Relaxed point defects in CdSb2O6 (P-31m)

Each is one defect in a periodic cell, named by the atoms that it adds and removes. Nearby atoms may have rearranged, and its site needn't be the most stable one. Unless it was free, the lattice is the bulk crystal's, which may come from another functional.

O in place of one Sb atom (Cd8O49Sb15, charge -1, atomic moments summing to 1.7 μB), loosely relaxed in r2SCAN+rVV10:
72
Lattice="0 0 9.5552 5.253 9.0984 0 -5.253 9.0984 0" pbc="T T T"
Cd 2.631 4.589 0.013
Cd -5.18 9.092 0.014
Cd -0.004 9.086 0.086
O -3.417 11.886 1.144
O -1.066 2.043 1.174
O -0.753 4.372 1.21
O 1.694 6.268 1.26
O -0.893 7.244 1.288
O -3.271 9.014 1.278
O 2.017 9.204 1.283
O -1.026 10.726 1.348
O 1.595 12.004 1.344
O -0.727 13.657 1.311
O 1.679 15.252 1.296
O -0.913 16.569 1.29
O -0.421 3.12 1.857
Sb 2.65 7.631 2.348
Sb -2.556 7.505 2.36
Sb -0.078 12.114 2.407
Sb 0.015 15.161 2.389
Sb 0.108 5.944 2.481
Sb -2.739 10.564 2.483
Sb 2.621 10.712 2.475
O 0.989 7.504 3.417
O -1.849 9.009 3.43
O 3.378 9.142 3.423
O 0.865 4.563 3.451
O -1.626 6.135 3.46
O 3.614 6.284 3.454
O -4.221 7.371 3.464
O -4.317 10.608 3.465
O 0.913 10.75 3.486
O -1.696 11.945 3.506
O 0.641 13.631 3.49
O 3.46 11.987 3.637
Cd 2.595 4.553 4.726
Cd -5.214 9.107 4.726
Cd -0.008 9.073 4.769
Cd 2.607 13.672 4.775
O -0.686 4.564 6.088
O 1.678 6.237 6.107
O -0.959 7.418 6.098
O 4.296 7.46 6.089
O -3.324 9.067 6.11
O 1.925 9.113 6.092
O -0.971 10.731 6.101
O 4.288 10.744 6.105
O -3.573 11.963 6.112
O 1.635 11.986 6.087
O -0.743 13.641 6.085
O 1.66 15.297 6.095
Sb 0 3.033 7.139
Sb -0.022 15.161 7.145
Sb 0.017 6.064 7.182
Sb -2.618 7.557 7.185
Sb 2.627 7.608 7.179
Sb -2.635 10.587 7.186
Sb 2.615 10.634 7.167
Sb -0.027 12.116 7.159
O 0.937 1.646 8.246
O -1.684 2.924 8.205
O 0.715 4.54 8.249
O 3.588 6.235 8.247
O 0.657 13.641 8.235
O 0.962 16.498 8.249
O -1.666 6.181 8.251
O 0.956 7.46 8.256
O -1.915 9.075 8.267
O 3.345 9.122 8.261
O 0.952 10.765 8.258
O -1.678 11.967 8.256
Cd 2.523 13.6 9.521

O in place of one Sb atom (Cd8O49Sb15, charge -3), loosely relaxed in r2SCAN+rVV10:
72
Lattice="0 0 9.5552 5.253 9.0984 0 -5.253 9.0984 0" pbc="T T T"
Cd 2.597 4.542 0.029
Cd 5.223 9.14 0.096
Cd -0.01 9.186 0.101
Cd 2.591 13.588 0.086
O -0.727 4.799 0.872
O 1.685 6.273 1.174
O 4.239 10.682 1.179
O 4.261 7.402 1.305
O -1.007 7.541 1.268
O 1.87 9.134 1.345
O 1.579 11.959 1.279
O -0.75 13.607 1.326
O 1.6 15.339 1.278
O -3.39 9.122 1.416
O -1.133 10.78 1.388
O 1.687 3.015 1.554
Sb -0.062 5.98 2.131
O 0.548 3.344 2.422
Sb -2.637 7.567 2.386
Sb 2.564 7.608 2.354
Sb 2.802 10.727 2.387
Sb -0.024 12.063 2.418
Sb -0.044 15.138 2.383
Sb -2.739 10.592 2.645
O 0.871 4.519 3.222
O -1.661 6.144 3.359
O 3.537 6.211 3.448
O 0.897 7.284 3.385
O 0.959 10.704 3.43
O -1.839 8.997 3.493
O 3.276 9.053 3.487
O 0.642 13.634 3.469
O 0.963 16.444 3.497
O -1.622 11.97 3.595
O 3.471 12.022 3.57
O -4.087 10.568 3.911
Cd 0.073 9.041 4.677
Cd 5.185 9.056 4.705
Cd 2.625 13.615 4.691
Cd -2.621 13.638 4.761
O -0.668 4.552 6.049
O -0.936 1.629 6.124
O 1.666 6.228 6.052
O -0.957 7.44 6.064
O -3.34 9.078 6.135
O 1.921 9.1 6.074
O -0.951 10.733 6.125
O -3.534 12.028 6.148
O 1.641 11.974 6.104
O -0.709 13.642 6.114
O 1.672 15.291 6.096
O -0.962 16.513 6.081
Sb -0.007 6.066 7.148
Sb 0.012 3.035 7.155
Sb -2.617 7.581 7.173
Sb 2.618 7.579 7.155
Sb -2.626 10.601 7.18
Sb 2.636 10.615 7.161
Sb -0.003 12.117 7.186
Sb 0.012 15.164 7.177
O -1.679 2.923 8.189
O 0.774 4.561 8.171
O -1.678 6.204 8.202
O 3.579 6.203 8.228
O 0.941 7.453 8.208
O 3.321 9.08 8.225
O 0.951 16.543 8.249
O -1.911 9.095 8.274
O -4.273 10.788 8.271
O 0.969 10.75 8.255
O -1.656 11.97 8.28
O 0.698 13.644 8.262

O in place of one Sb atom (Cd8O49Sb15, charge -5), loosely relaxed in r2SCAN+rVV10:
72
Lattice="0 0 9.5552 5.253 9.0984 0 -5.253 9.0984 0" pbc="T T T"
Cd 2.66 4.607 0.016
Cd 2.567 13.668 0.109
Cd -0.008 9.146 0.17
O -0.855 4.695 1.148
O -0.556 13.648 1.24
O -3.641 6.33 1.268
O 1.614 6.282 1.26
O 4.235 7.371 1.293
O -0.961 7.49 1.31
O -3.403 9.139 1.268
O 2.009 9.176 1.305
O 4.384 10.406 1.321
O -1.098 10.779 1.292
O 1.652 11.952 1.317
O 0.305 2.232 1.368
O -3.084 12.666 1.767
Sb -0.073 5.886 2.357
Sb 2.556 7.591 2.383
Sb -2.621 7.693 2.356
Sb -3.056 10.859 2.366
Sb -0.074 12.051 2.383
Sb -0.004 15.149 2.396
Sb 2.756 10.703 2.471
O 3.55 6.179 3.438
O -1.766 6.308 3.442
O 0.884 7.492 3.387
O -2.001 9.188 3.4
O 0.956 10.701 3.417
O 0.917 16.551 3.447
O 3.289 9.035 3.519
O 0.7 13.627 3.454
O -1.541 11.841 3.635
O 3.545 11.887 3.664
O 0.439 4.82 3.813
O -4.094 10.812 3.932
Cd 2.4 4.341 4.404
Cd -0.008 0.099 4.634
Cd -2.482 4.528 4.6
Cd -0.114 9.107 4.585
O -3.561 6.187 6.029
O -0.952 16.541 6.043
O 1.67 6.182 6.087
O -0.938 7.419 6.06
O -3.33 9.077 6.093
O 1.906 9.107 6.08
O -0.933 10.695 6.118
O 1.685 11.969 6.108
O -0.72 13.606 6.054
O -0.924 1.626 6.192
O 1.696 2.967 6.23
O -0.789 4.505 6.23
Sb -2.608 7.566 7.125
Sb 2.615 7.568 7.111
Sb 0.011 12.108 7.145
Sb 0.006 15.133 7.067
Sb 0.008 6.049 7.169
Sb -2.62 10.6 7.158
Sb 2.632 10.595 7.186
Sb 0.004 3.017 7.27
O -1.673 6.235 8.224
O 0.958 7.451 8.22
O 3.327 9.041 8.227
O -1.914 9.074 8.231
O -1.632 11.962 8.238
O 0.726 13.648 8.192
O -1.642 15.301 8.186
O 0.958 16.484 8.173
O 0.728 4.567 8.279
O -4.26 10.707 8.269
O 0.96 10.742 8.256
O 3.576 11.923 8.327
Cd 0.024 18.042 9.518

O in place of one Sb atom (Cd8O49Sb15, charge +2, atomic moments summing to 2.6 μB), loosely relaxed in r2SCAN+rVV10:
72
Lattice="0 0 9.5552 5.253 9.0984 0 -5.253 9.0984 0" pbc="T T T"
O -0.708 4.591 1.038
O 1.682 6.234 1.116
O -1.012 7.55 1.246
O -3.601 6.309 1.271
O 4.312 7.483 1.326
O 1.836 9.013 1.259
O 1.571 11.92 1.323
O -0.725 13.683 1.333
O -1.152 10.875 1.393
O 4.169 10.859 1.396
O -3.459 9.258 1.529
O 1.693 3.47 1.895
Sb -0.045 6.038 2.078
Sb 2.607 7.49 2.336
O -0.65 2.681 2.356
Sb -2.617 7.603 2.412
Sb 2.4 10.481 2.381
Sb -0.061 12.184 2.432
Sb 0.028 15.196 2.387
Sb -2.622 10.629 2.695
O 1.246 4.234 2.883
O -1.614 6.107 3.324
O 3.611 11.841 3.342
O 0.934 7.196 3.375
O 3.226 9.043 3.439
O 0.759 13.665 3.449
O -1.658 15.281 3.443
O -4.249 7.402 3.524
O 0.85 10.74 3.51
O -1.849 9.041 3.552
O -1.613 12.007 3.669
O -4.23 10.769 3.824
Cd -2.611 4.641 4.818
Cd 0.067 8.998 4.834
Cd 5.19 9.013 4.832
Cd -2.555 13.71 4.904
O -0.625 4.544 5.998
O -0.935 1.667 6.071
O -3.583 6.225 6.093
O 1.69 6.253 6.062
O -0.97 7.411 6.051
O -3.331 9.092 6.12
O 1.976 9.114 6.083
O -0.923 10.716 6.123
O -3.556 11.944 6.05
O 1.707 11.998 6.066
O -0.653 13.648 6.091
O -0.961 16.505 6.092
Sb 0.027 3.036 7.144
Sb 0.019 6.068 7.132
Sb 0.034 12.119 7.15
Sb -2.605 7.575 7.173
Sb 2.642 7.605 7.19
Sb -2.601 10.598 7.18
Sb 2.667 10.634 7.164
Sb 0.024 15.162 7.182
O -1.631 2.902 8.235
O 0.764 4.557 8.176
O -1.64 6.191 8.214
O 0.948 7.464 8.204
O -1.637 11.978 8.246
O -4.264 7.417 8.26
O -1.948 9.086 8.292
O 3.371 9.122 8.264
O -4.249 10.818 8.294
O 1.005 10.785 8.251
O 0.701 13.636 8.262
O -1.635 15.343 8.257
Cd -2.562 13.671 9.439
Cd -5.171 9.064 9.504
Cd -0.046 9.177 9.49
Cd 2.572 13.644 9.535

O in place of one Sb atom (Cd8O49Sb15, charge -2, atomic moments summing to 0.9 μB), loosely relaxed in r2SCAN+rVV10:
72
Lattice="0 0 9.5552 5.253 9.0984 0 -5.253 9.0984 0" pbc="T T T"
Cd -5.199 9.117 0.032
Cd 2.549 13.587 0.001
Cd 2.609 4.559 0.054
Cd 0.022 9.087 0.123
O -3.417 11.847 1.027
O -1.024 2.039 1.17
O -0.709 4.4 1.214
O -3.289 8.997 1.247
O 1.698 6.271 1.288
O -0.894 7.244 1.292
O 2.049 9.25 1.316
O -1.007 10.71 1.337
O -0.718 13.655 1.299
O 1.685 15.25 1.306
O -0.92 16.575 1.297
O 1.607 12.008 1.353
O -0.246 3.088 1.75
Sb -2.559 7.532 2.361
Sb 2.643 7.665 2.365
Sb -2.796 10.616 2.399
Sb -0.078 12.091 2.396
Sb 0.008 15.159 2.384
Sb 0.097 5.927 2.491
Sb 2.668 10.775 2.555
O 0.974 7.509 3.42
O -1.882 9.055 3.401
O -4.356 10.591 3.419
O 0.84 4.576 3.517
O -1.633 6.168 3.472
O 3.607 6.294 3.452
O -4.225 7.363 3.465
O 3.381 9.141 3.464
O 0.887 10.733 3.478
O -1.725 11.964 3.464
O 0.604 13.627 3.49
O 3.456 12.033 3.669
Cd 2.616 4.554 4.718
Cd -5.194 9.115 4.72
Cd -0.042 9.08 4.74
Cd 2.591 13.659 4.745
O -0.704 4.568 6.097
O 1.679 6.231 6.118
O -0.955 7.419 6.113
O 4.299 7.454 6.102
O -3.311 9.059 6.109
O 1.906 9.096 6.105
O -0.977 10.731 6.097
O 4.278 10.729 6.106
O -3.574 11.96 6.101
O 1.625 11.974 6.1
O -0.738 13.641 6.095
O 1.667 15.288 6.106
Sb -0.008 3.026 7.121
Sb 0.014 6.055 7.189
Sb -2.618 7.557 7.194
Sb 2.628 7.598 7.189
Sb -2.639 10.588 7.186
Sb 2.612 10.62 7.165
Sb -0.027 12.108 7.166
Sb -0.016 15.157 7.159
O 0.912 1.616 8.204
O 0.716 4.524 8.238
O -1.677 11.969 8.244
O 3.566 12.015 8.203
O 0.671 13.635 8.24
O -1.667 6.182 8.261
O 3.586 6.219 8.257
O 0.956 7.447 8.27
O -1.907 9.078 8.267
O 3.339 9.113 8.267
O 0.951 10.754 8.262
O 0.959 16.504 8.256

O in place of one Sb atom (Cd8O49Sb15, charge -4, atomic moments summing to 0.9 μB), loosely relaxed in r2SCAN+rVV10:
72
Lattice="0 0 9.5552 5.253 9.0984 0 -5.253 9.0984 0" pbc="T T T"
Cd -2.576 13.706 0.017
Cd 0 9.117 0.122
Cd 2.573 13.684 0.095
O -0.832 4.693 1.105
O 4.164 10.47 1.191
O 1.632 6.246 1.274
O -3.655 6.354 1.255
O 4.231 7.411 1.301
O -0.966 7.484 1.304
O -3.363 9.188 1.271
O -0.971 10.772 1.348
O -0.598 13.681 1.286
O 1.926 9.163 1.352
O 1.656 11.979 1.355
O -3.192 12.399 1.527
O -0.04 2.199 1.564
Sb -0.076 5.875 2.344
Sb -2.618 7.688 2.347
Sb 2.541 7.58 2.388
Sb -2.781 10.793 2.401
Sb -0.023 12.128 2.411
Sb -0.004 15.196 2.408
Sb 2.647 10.673 2.534
O -1.769 6.293 3.426
O -4.318 7.494 3.445
O 0.881 7.468 3.401
O -1.936 9.168 3.418
O 3.559 6.2 3.454
O 3.299 9.031 3.505
O 0.902 10.741 3.494
O 0.722 13.683 3.473
O -1.552 11.94 3.615
O -4.181 10.765 3.654
O 3.5 11.838 3.691
O 0.47 4.772 3.755
Cd 2.404 4.421 4.491
Cd -2.457 4.52 4.615
Cd 0.004 0.124 4.658
Cd -0.056 9.071 4.656
O -3.556 6.188 6.03
O -0.939 16.546 6.045
O 1.679 6.196 6.082
O -0.932 7.419 6.055
O -3.324 9.092 6.101
O 1.924 9.107 6.083
O -0.936 10.702 6.115
O 1.694 11.972 6.115
O -0.72 13.608 6.054
O -0.913 1.615 6.191
O -0.757 4.512 6.205
O -3.577 11.984 6.169
Sb -2.599 7.563 7.119
Sb 2.636 7.571 7.12
Sb 0.016 12.112 7.144
Sb 0.01 15.13 7.069
Sb 0.016 6.056 7.169
Sb -2.607 10.599 7.19
Sb 2.641 10.599 7.194
Sb 0.013 3.015 7.251
O 0.759 4.561 8.242
O -1.664 6.231 8.217
O 0.974 7.447 8.221
O -1.907 9.066 8.241
O 3.336 9.051 8.243
O -1.623 11.966 8.243
O 0.725 13.649 8.204
O -1.63 15.308 8.194
O 0.972 16.487 8.17
O -4.254 10.74 8.31
O 0.966 10.745 8.259
O 3.587 11.944 8.308
Cd 0.054 18.038 9.529

Cd in place of one O atom (Cd9O47Sb16, charge +2), loosely relaxed in r2SCAN+rVV10:
72
Lattice="0 0 9.5552 5.253 9.0984 0 -5.253 9.0984 0" pbc="T T T"
Cd 0.193 9.095 -0.001
Cd -3.119 8.824 0.296
O -0.938 1.688 1.326
O -0.669 4.556 1.316
O 1.716 6.254 1.291
O 2.022 9.113 1.317
O -0.895 10.723 1.313
O -3.551 11.967 1.293
O 1.716 11.988 1.308
O -0.666 13.67 1.296
O -0.909 16.564 1.339
O -3.514 6.289 1.361
O -0.96 7.463 1.399
Sb 0.05 3.034 2.393
Sb 0.081 6.046 2.384
Sb 2.667 7.593 2.429
Sb -2.569 10.626 2.424
Sb 2.661 10.639 2.431
Sb 0.044 12.148 2.364
Sb 0.031 15.172 2.398
Sb -2.534 7.486 2.659
O -4.264 10.718 3.444
O -1.599 2.882 3.492
O 0.788 4.536 3.453
O -4.283 7.45 3.53
O 0.994 7.432 3.473
O 3.353 9.114 3.496
O 0.991 10.794 3.473
O -1.622 11.992 3.452
O 0.749 13.66 3.454
O -1.62 15.321 3.482
O -1.554 6.116 3.571
O -1.89 9.108 3.559
Cd 0.048 9.132 4.772
Cd 5.22 9.131 4.802
Cd -2.595 13.638 4.774
Cd 2.628 13.576 4.799
O -0.935 7.384 6.009
O -3.301 9.1 6.006
O 1.895 9.097 6.023
O -0.965 10.816 6.043
O 1.597 2.872 6.063
O -0.746 4.495 6.119
O 1.645 6.157 6.072
O 4.285 7.483 6.121
O 4.258 10.732 6.114
O 1.612 12.017 6.076
O -0.745 13.697 6.122
O 1.603 15.305 6.052
Sb -2.604 7.551 7.007
Sb 2.563 7.561 7.1
Sb -2.629 10.637 7.066
Sb 2.55 10.633 7.109
Sb -0.031 2.988 7.204
Sb -0.024 6.012 7.156
Sb -0.042 12.179 7.179
Sb -0.025 15.206 7.199
O -1.855 9.082 8.141
O -1.706 6.232 8.206
O 0.916 7.403 8.205
O -4.232 7.53 8.229
O 3.086 9.096 8.224
O -4.277 10.655 8.232
O 0.912 10.795 8.219
O -1.719 11.977 8.229
O 0.68 4.51 8.266
O 3.576 6.291 8.277
O 3.56 11.913 8.274
O 0.69 13.691 8.265
Cd -2.6 4.548 9.55
Cd 2.636 4.569 9.547
Cd 4.744 9.157 9.485

Cd in place of one O atom (Cd9O47Sb16, charge +4), loosely relaxed in r2SCAN+rVV10:
72
Lattice="0 0 9.5552 5.253 9.0984 0 -5.253 9.0984 0" pbc="T T T"
Cd -2.666 7.704 0.108
O -0.96 1.661 1.251
O -0.712 4.587 1.298
O 1.685 6.26 1.255
O 1.944 9.12 1.294
O -3.541 11.897 1.264
O 1.689 11.988 1.279
O -0.655 13.696 1.299
O -0.881 16.605 1.329
O -0.976 10.747 1.4
O -3.466 6.317 1.543
O -1.064 7.49 1.612
Sb 0.006 3.01 2.306
Sb 0.108 6.005 2.409
Sb 2.636 7.616 2.373
Sb 2.645 10.625 2.377
Sb 0.079 12.206 2.384
Sb -0.026 15.205 2.431
Sb -2.54 10.83 2.586
Sb -2.524 7.366 3.02
O -1.604 2.857 3.434
O 0.826 4.458 3.389
O -4.3 10.666 3.374
O 3.575 6.252 3.463
O 0.977 7.426 3.461
O 3.308 9.118 3.462
O -1.984 9.16 3.5
O 0.994 10.828 3.461
O 0.779 13.723 3.456
O -1.553 12.125 3.568
O 0.903 16.623 3.584
O -1.462 5.988 3.732
Cd 2.608 4.633 4.846
Cd 0.128 9.188 4.779
Cd 5.105 9.182 4.837
Cd 2.63 13.436 4.841
O -3.337 9.191 5.95
O 1.59 15.311 5.939
O -0.938 7.451 5.955
O 1.631 2.913 6.08
O -0.742 4.555 6.111
O 1.625 6.229 6.088
O 4.249 7.462 6.09
O 1.928 9.11 6.067
O -0.972 10.762 6.1
O 4.25 10.811 6.088
O 1.601 11.958 6.077
O -0.737 13.659 6.086
Sb -2.656 7.607 6.837
Sb -0.033 6.073 7.148
Sb 2.586 10.631 7.148
Sb -2.647 10.662 7.135
Sb -0.044 15.182 7.125
Sb -0.017 3.049 7.18
Sb 2.575 7.585 7.16
Sb -0.036 12.162 7.174
O -1.782 6.275 8.132
O -4.275 7.532 8.113
O 0.874 7.463 8.225
O -1.935 9.059 8.155
O -4.304 10.725 8.229
O 0.716 13.71 8.216
O 0.656 4.574 8.27
O 3.584 6.266 8.261
O 3.177 9.108 8.262
O 0.956 10.844 8.264
O 3.591 11.935 8.263
O -1.686 11.979 8.268
Cd 4.994 9.169 9.398
Cd 2.637 4.577 9.511
Cd 0.163 9.217 9.521
Cd 2.637 13.515 9.478

Cd in place of one O atom (Cd9O47Sb16, charge +3, atomic moments summing to 0.7 μB), loosely relaxed in r2SCAN+rVV10:
72
Lattice="0 0 9.5552 5.253 9.0984 0 -5.253 9.0984 0" pbc="T T T"
Cd -2.947 8.215 0.281
O -3.56 11.927 1.249
O -0.96 1.695 1.285
O -0.689 4.578 1.306
O 1.701 6.279 1.258
O 1.976 9.133 1.301
O -0.92 10.72 1.317
O 1.699 12.012 1.286
O -0.661 13.701 1.278
O -0.876 16.62 1.334
O -3.476 6.35 1.457
O -1.046 7.485 1.521
Sb 0.034 3.025 2.35
Sb 0.1 6.032 2.385
Sb 2.655 7.625 2.391
Sb -2.564 10.674 2.433
Sb 2.645 10.651 2.396
Sb 0.043 12.181 2.352
Sb -0.002 15.201 2.407
Sb -2.509 7.415 2.929
O 0.823 4.503 3.405
O -4.281 10.685 3.394
O -1.622 12.031 3.449
O 0.755 13.696 3.437
O -1.6 2.878 3.463
O 3.598 6.247 3.457
O 0.985 7.439 3.455
O 3.323 9.134 3.476
O 0.984 10.829 3.458
O -1.918 9.144 3.584
O 0.932 16.573 3.592
O -1.484 6.023 3.682
Cd 2.636 4.566 4.799
Cd 0.109 9.175 4.782
Cd 5.154 9.172 4.822
Cd 2.609 13.479 4.829
O -0.931 7.426 5.993
O -3.331 9.131 5.997
O 1.617 15.288 5.999
O 1.609 2.887 6.073
O -0.754 4.538 6.123
O 1.638 6.185 6.084
O 4.277 7.458 6.093
O 1.925 9.095 6.053
O -0.978 10.773 6.078
O 4.248 10.78 6.1
O 1.598 11.96 6.076
O -0.733 13.656 6.088
Sb -2.626 7.568 6.938
Sb 2.585 7.563 7.13
Sb -2.649 10.641 7.111
Sb 2.572 10.622 7.143
Sb -0.03 15.173 7.145
Sb -0.032 3.03 7.188
Sb -0.026 6.051 7.163
Sb -0.043 12.15 7.181
O -1.729 6.297 8.213
O 0.915 7.432 8.22
O -4.259 7.502 8.161
O -1.904 9.072 8.165
O 3.164 9.091 8.244
O -4.307 10.702 8.227
O 0.933 10.8 8.247
O -1.709 11.979 8.247
O 0.709 13.685 8.229
O 0.663 4.545 8.273
O 3.588 6.257 8.257
O 3.567 11.934 8.27
Cd 4.916 9.223 9.434
Cd -2.596 4.516 9.507
Cd 2.63 4.575 9.525
Cd 0.174 9.131 9.532

Cd in place of one Sb atom (Cd9O48Sb15, charge -3), relaxed in r2SCAN+rVV10:
72
Lattice="0 0 9.5552 5.253 9.0984 0 -5.253 9.0984 0" pbc="T T T"
Cd -0.003 0.03 0.079
Cd -2.593 4.536 0.079
Cd 2.6 4.525 0.08
Cd -0.002 9.094 0.059
O -0.745 4.751 1.192
O 4.135 10.622 1.185
O -3.386 11.911 1.19
O 1.686 6.243 1.288
O -0.946 7.479 1.332
O -3.31 9.06 1.287
O 1.871 9.083 1.331
O -0.924 10.723 1.334
O 1.625 11.982 1.283
O -0.685 13.649 1.303
O 1.651 15.327 1.303
O -0.969 16.51 1.302
Cd 0.003 3.027 2.395
Sb 0 6.033 2.391
Sb -2.606 7.589 2.388
Sb 2.608 7.589 2.387
Sb -2.65 10.625 2.39
Sb 2.651 10.628 2.384
Sb 0.002 12.108 2.388
Sb -0.001 15.162 2.388
O 0.946 7.483 3.443
O -1.866 9.082 3.441
O 0.926 10.723 3.442
O -1.688 6.245 3.491
O 3.31 9.061 3.487
O -1.622 11.981 3.49
O 0.684 13.65 3.473
O -1.652 15.327 3.474
O 0.968 16.511 3.472
O 0.744 4.755 3.595
O -4.127 10.618 3.594
O 3.386 11.914 3.584
Cd 0.003 0.029 4.696
Cd -2.601 4.525 4.698
Cd 2.598 4.535 4.697
Cd 0.003 9.097 4.718
O -0.727 4.55 6.111
O 1.671 6.221 6.096
O -0.954 7.44 6.091
O -3.325 9.087 6.095
O 1.913 9.098 6.09
O 4.301 10.742 6.108
O -0.957 10.752 6.09
O -3.575 12 6.11
O 1.655 11.98 6.095
O -0.715 13.648 6.09
O 1.67 15.3 6.09
O -0.952 16.539 6.09
Sb -0.001 3.031 7.166
Sb 0 6.064 7.166
Sb -2.626 7.581 7.166
Sb 2.627 7.58 7.166
Sb -2.626 10.612 7.164
Sb 2.627 10.613 7.166
Sb 0.001 12.128 7.166
Sb 0.001 15.163 7.166
O 0.725 4.549 8.223
O -1.67 6.223 8.237
O 0.955 7.44 8.241
O -1.911 9.099 8.241
O 3.326 9.087 8.236
O -4.3 10.741 8.221
O 0.957 10.75 8.241
O -1.654 11.98 8.236
O 3.575 11.998 8.223
O 0.717 13.648 8.242
O -1.669 15.298 8.242
O 0.954 16.54 8.242

Cd in place of one Sb atom (Cd9O48Sb15, charge -2, atomic moments summing to 0.9 μB), loosely relaxed in r2SCAN+rVV10:
72
Lattice="0 0 9.5552 5.253 9.0984 0 -5.253 9.0984 0" pbc="T T T"
Cd -0.002 9.095 0.037
Cd 0.002 0.017 0.054
Cd -2.607 4.536 0.055
Cd 2.609 4.538 0.053
O -0.743 4.711 1.219
O 4.167 10.639 1.213
O -3.423 11.931 1.219
O 1.68 6.239 1.292
O -0.951 7.466 1.324
O -3.311 9.069 1.294
O 1.881 9.085 1.324
O -0.934 10.733 1.324
O 1.633 11.978 1.29
O -0.691 13.648 1.305
O 1.657 15.32 1.303
O -0.965 16.516 1.305
Cd 0.003 3.027 2.39
Sb 0.002 6.048 2.391
Sb -2.615 7.584 2.389
Sb 2.615 7.587 2.388
Sb -2.636 10.617 2.391
Sb 2.64 10.616 2.383
Sb 0.001 12.116 2.388
Sb 0.002 15.162 2.388
O 0.95 7.472 3.449
O -1.679 6.239 3.486
O -1.883 9.084 3.453
O 3.313 9.069 3.484
O 0.937 10.734 3.451
O -1.632 11.977 3.485
O 0.692 13.648 3.471
O -1.655 15.321 3.471
O 0.966 16.517 3.472
O 0.746 4.717 3.565
O -4.165 10.642 3.563
O 3.424 11.933 3.556
Cd -0.002 0.016 4.723
Cd -2.608 4.537 4.723
Cd 2.61 4.537 4.722
Cd 0.002 9.097 4.739
O -0.72 4.549 6.103
O 1.669 6.219 6.093
O -0.956 7.438 6.09
O -3.327 9.091 6.092
O 1.915 9.098 6.089
O 4.299 10.748 6.101
O -0.958 10.755 6.09
O -3.578 11.994 6.102
O 1.659 11.981 6.092
O -0.713 13.648 6.089
O 1.669 15.302 6.089
O -0.956 16.536 6.09
Sb 0.001 3.031 7.166
Sb 0 6.063 7.166
Sb -2.627 7.579 7.166
Sb 2.626 7.581 7.166
Sb -2.627 10.614 7.165
Sb 2.627 10.613 7.166
Sb 0 12.13 7.166
Sb 0.001 15.162 7.166
O 0.719 4.549 8.23
O -1.669 6.218 8.24
O 0.956 7.438 8.242
O -1.916 9.098 8.241
O 3.328 9.09 8.239
O -4.298 10.748 8.23
O 0.958 10.754 8.241
O -1.658 11.981 8.24
O 3.579 11.993 8.229
O 0.714 13.647 8.243
O -1.668 15.303 8.242
O 0.956 16.537 8.243

Sb in place of one O atom (Cd8O47Sb17, charge +1), loosely relaxed in r2SCAN+rVV10:
72
Lattice="0 0 9.5552 5.253 9.0984 0 -5.253 9.0984 0" pbc="T T T"
Cd 0.246 9.097 0.068
Cd 4.356 9.103 0.133
Sb -3.544 9.097 0.376
O -0.776 7.429 1.291
O 2.169 9.098 1.329
O -0.776 10.767 1.29
O -0.952 1.805 1.367
O 1.75 3.137 1.415
O -0.666 4.585 1.363
O 1.77 6.231 1.375
O 1.769 11.962 1.374
O -0.666 13.61 1.364
O 1.752 15.053 1.421
O -0.947 16.396 1.368
Sb -2.528 7.499 2.333
Sb -2.527 10.694 2.331
Sb 0.075 3.105 2.45
Sb 0.097 6.079 2.412
Sb 0.099 12.115 2.412
Sb 0.073 15.091 2.45
Sb 2.714 7.549 2.515
Sb 2.711 10.647 2.518
O -4.238 7.438 3.423
O -1.923 9.097 3.417
O -4.24 10.749 3.415
O -1.56 6.266 3.502
O 1.027 7.468 3.51
O 3.454 9.098 3.515
O 1.026 10.726 3.511
O -1.562 11.93 3.499
O -1.576 2.908 3.57
O 0.722 4.602 3.571
O 0.717 13.592 3.572
O -1.577 15.287 3.571
Cd -2.591 4.588 4.73
Cd -0.078 9.094 4.716
Cd -2.587 13.608 4.732
Cd -5.149 9.094 4.753
O 1.866 9.094 5.931
O 1.613 2.899 5.999
O 1.595 6.162 6.031
O 4.29 7.438 6.033
O 4.287 10.752 6.028
O 1.593 12.029 6.029
O 1.612 15.292 6.005
O -0.769 4.567 6.103
O -0.962 7.471 6.126
O -3.271 9.094 6.068
O -0.962 10.719 6.124
O -0.77 13.624 6.109
Sb 2.565 7.558 6.996
Sb 2.564 10.632 6.993
Sb -0.046 3.04 7.127
Sb -2.663 7.511 7.082
Sb -2.663 10.679 7.077
Sb -0.044 15.151 7.134
Sb -0.026 6.05 7.192
Sb -0.026 12.139 7.193
O 3.143 9.096 8.057
O 0.968 1.698 8.176
O 0.679 4.53 8.24
O -1.707 6.215 8.241
O 3.545 6.277 8.195
O 0.96 7.44 8.19
O 0.96 10.749 8.189
O 3.545 11.912 8.191
O -1.708 11.972 8.24
O 0.68 13.658 8.242
O 0.97 16.491 8.185
O -2.141 9.093 8.41
Cd 2.67 4.628 9.549
Cd 2.673 13.562 9.55
